Relaxed structures: Mg(0001) on Mo2C(111) (ζ-Fe2N structure)

The metal film is strained to fit the substrate, and the learned potential PET-MAD placed it. DFT then relaxed the substrate's upper half and the film's two nearest planes, with the rest of the film rigid.

The strained film alone (48 Mg atoms), relaxed in r2SCAN+rVV10:
48
Lattice="3.8483 6.9775 0 -10.1912 6.9775 0 0 0 29.1071" pbc="T T F"
Mg -7.494 9.516 14.072
Mg -3.533 7.193 15.047
Mg -9.148 6.94 15.384
Mg -0.429 6.28 15.468
Mg -1.284 9.165 15.601
Mg -4.563 10.295 15.612
Mg -2.614 4.243 15.716
Mg 2.656 5.054 15.69
Mg 1.848 8.147 15.702
Mg 0.273 3.182 15.751
Mg -5.638 5.015 15.772
Mg -6.377 7.81 16.031
Mg -3.252 7.153 18.168
Mg -5.332 11.953 18.218
Mg -0.235 8.282 18.333
Mg -2.805 10.115 18.293
Mg -1.202 2.533 18.414
Mg 1.873 3.725 18.401
Mg -0.727 5.374 18.393
Mg 2.286 6.618 18.351
Mg -8.763 7.849 18.364
Mg -3.799 4.246 18.474
Mg -6.261 6.092 18.527
Mg -5.721 9.044 18.569
Mg -0.321 0.859 21.021
Mg -2.869 2.603 21.021
Mg 0.112 3.766 21.021
Mg -5.417 4.347 21.021
Mg -2.435 5.51 21.021
Mg -7.964 6.092 21.021
Mg 0.546 6.673 21.021
Mg -4.983 7.255 21.021
Mg -2.002 8.418 21.021
Mg -7.531 8.999 21.021
Mg -4.55 10.162 21.021
Mg -7.098 11.906 21.021
Mg -1.026 2.409 23.583
Mg 1.956 3.572 23.583
Mg -3.574 4.154 23.583
Mg -0.592 5.317 23.583
Mg -6.121 5.898 23.583
Mg 2.389 6.479 23.583
Mg -3.14 7.061 23.583
Mg -8.669 7.642 23.583
Mg -0.159 8.224 23.583
Mg -5.688 8.805 23.583
Mg -2.707 9.968 23.583
Mg -5.254 11.713 23.583

The substrate's slab alone (24 C and 48 Mo atoms), relaxed in r2SCAN+rVV10:
72
Lattice="3.8483 6.9775 0 -10.1912 6.9775 0 0 0 29.1071" pbc="T T F"
Mo -7.443 7.814 5.5
Mo -0.423 7.814 5.5
C -2.832 2.102 6.064
C -4.445 5.329 6.086
C 2.575 5.329 6.086
Mo -4.638 7.441 6.064
Mo 2.382 7.441 6.064
C -6.003 9.079 6.064
Mo -2.413 5.487 6.278
Mo -5.585 12.465 6.278
Mo -6.471 5.262 6.609
Mo 0.549 5.262 6.609
C 0.608 3.217 6.891
Mo -4.332 3.382 6.911
C -2.564 10.195 6.891
Mo -7.503 10.36 6.911
C -7.948 6.743 7.039
C -0.928 6.743 7.039
Mo -1.437 3.144 7.264
Mo -4.608 10.121 7.264
Mo -9.464 8.181 7.472
Mo -2.444 8.181 7.472
Mo -6.464 7.887 8.03
Mo 0.555 7.887 8.03
Mo -4.332 6.031 8.271
Mo 2.688 6.031 8.271
Mo -1.433 5.739 8.809
Mo -4.605 12.717 8.809
Mo 0.778 3.809 9.06
Mo -2.394 10.787 9.06
C -1.3 3.682 9.286
C -9.906 7.17 9.286
C -2.886 7.17 9.286
C -4.472 10.659 9.286
Mo -3.379 3.549 9.51
Mo -6.55 10.526 9.51
Mo -1.112 1.666 9.886
Mo -4.284 8.643 9.886
C -4.833 4.955 10.084
C 2.187 4.955 10.084
C -6.38 8.507 10.08
C 0.64 8.507 10.08
Mo -8.471 8.344 10.326
Mo -1.451 8.344 10.326
Mo -6.247 6.443 10.542
Mo 0.773 6.443 10.542
Mo -3.374 6.126 11.071
Mo -6.545 13.104 11.071
Mo -1.236 4.291 11.323
Mo -4.407 11.268 11.323
Mo -5.257 3.983 11.906
Mo 1.763 3.983 11.906
Mo -6.258 9.029 12.103
Mo 0.762 9.029 12.103
C -6.771 5.434 12.305
C 0.249 5.434 12.305
Mo -0.192 1.814 12.451
Mo -3.364 8.792 12.451
C -8.301 8.95 12.482
C -1.281 8.95 12.482
Mo -8.248 6.905 12.749
Mo -1.228 6.905 12.749
Mo -5.283 6.684 13.075
Mo 1.736 6.684 13.075
C -1.685 3.109 13.291
Mo -3.065 4.732 13.288
C -3.254 6.839 13.262
C 3.765 6.839 13.262
C -4.857 10.086 13.291
Mo -6.236 11.71 13.288
Mo -0.244 4.371 13.855
Mo -3.416 11.349 13.855

The strained film alone (48 Mg atoms), relaxed in r2SCAN+rVV10:
48
Lattice="3.8483 6.9775 0 -10.1912 6.9775 0 0 0 29.1071" pbc="T T F"
Mg -0.537 0.924 15.903
Mg -3.085 2.669 15.903
Mg -0.104 3.832 15.903
Mg -5.633 4.413 15.903
Mg -2.651 5.576 15.903
Mg -8.181 6.157 15.903
Mg 0.33 6.739 15.903
Mg -5.199 7.32 15.903
Mg -2.218 8.483 15.903
Mg -7.747 9.065 15.903
Mg -4.766 10.227 15.903
Mg -7.314 11.972 15.903
Mg -1.386 2.638 18.562
Mg 1.595 3.801 18.562
Mg -3.934 4.382 18.562
Mg -0.953 5.545 18.562
Mg -6.482 6.127 18.562
Mg 2.028 6.708 18.562
Mg -3.501 7.29 18.562
Mg -9.03 7.871 18.562
Mg -0.519 8.452 18.562
Mg -6.048 9.034 18.562
Mg -3.067 10.197 18.562
Mg -5.615 11.941 18.562
Mg -0.566 0.963 21.211
Mg -3.114 2.707 21.211
Mg -0.132 3.87 21.211
Mg -5.661 4.451 21.211
Mg -2.68 5.614 21.211
Mg -8.209 6.196 21.211
Mg 0.301 6.777 21.211
Mg -5.228 7.359 21.211
Mg -2.247 8.521 21.211
Mg -7.776 9.103 21.211
Mg -4.795 10.266 21.211
Mg -7.342 12.01 21.211
Mg -1.271 2.513 23.774
Mg 1.711 3.676 23.774
Mg -3.818 4.257 23.774
Mg -0.837 5.42 23.774
Mg -6.366 6.002 23.774
Mg 2.144 6.583 23.774
Mg -3.385 7.165 23.774
Mg -8.914 7.746 23.774
Mg -0.404 8.328 23.774
Mg -5.933 8.909 23.774
Mg -2.952 10.072 23.774
Mg -5.499 11.816 23.774
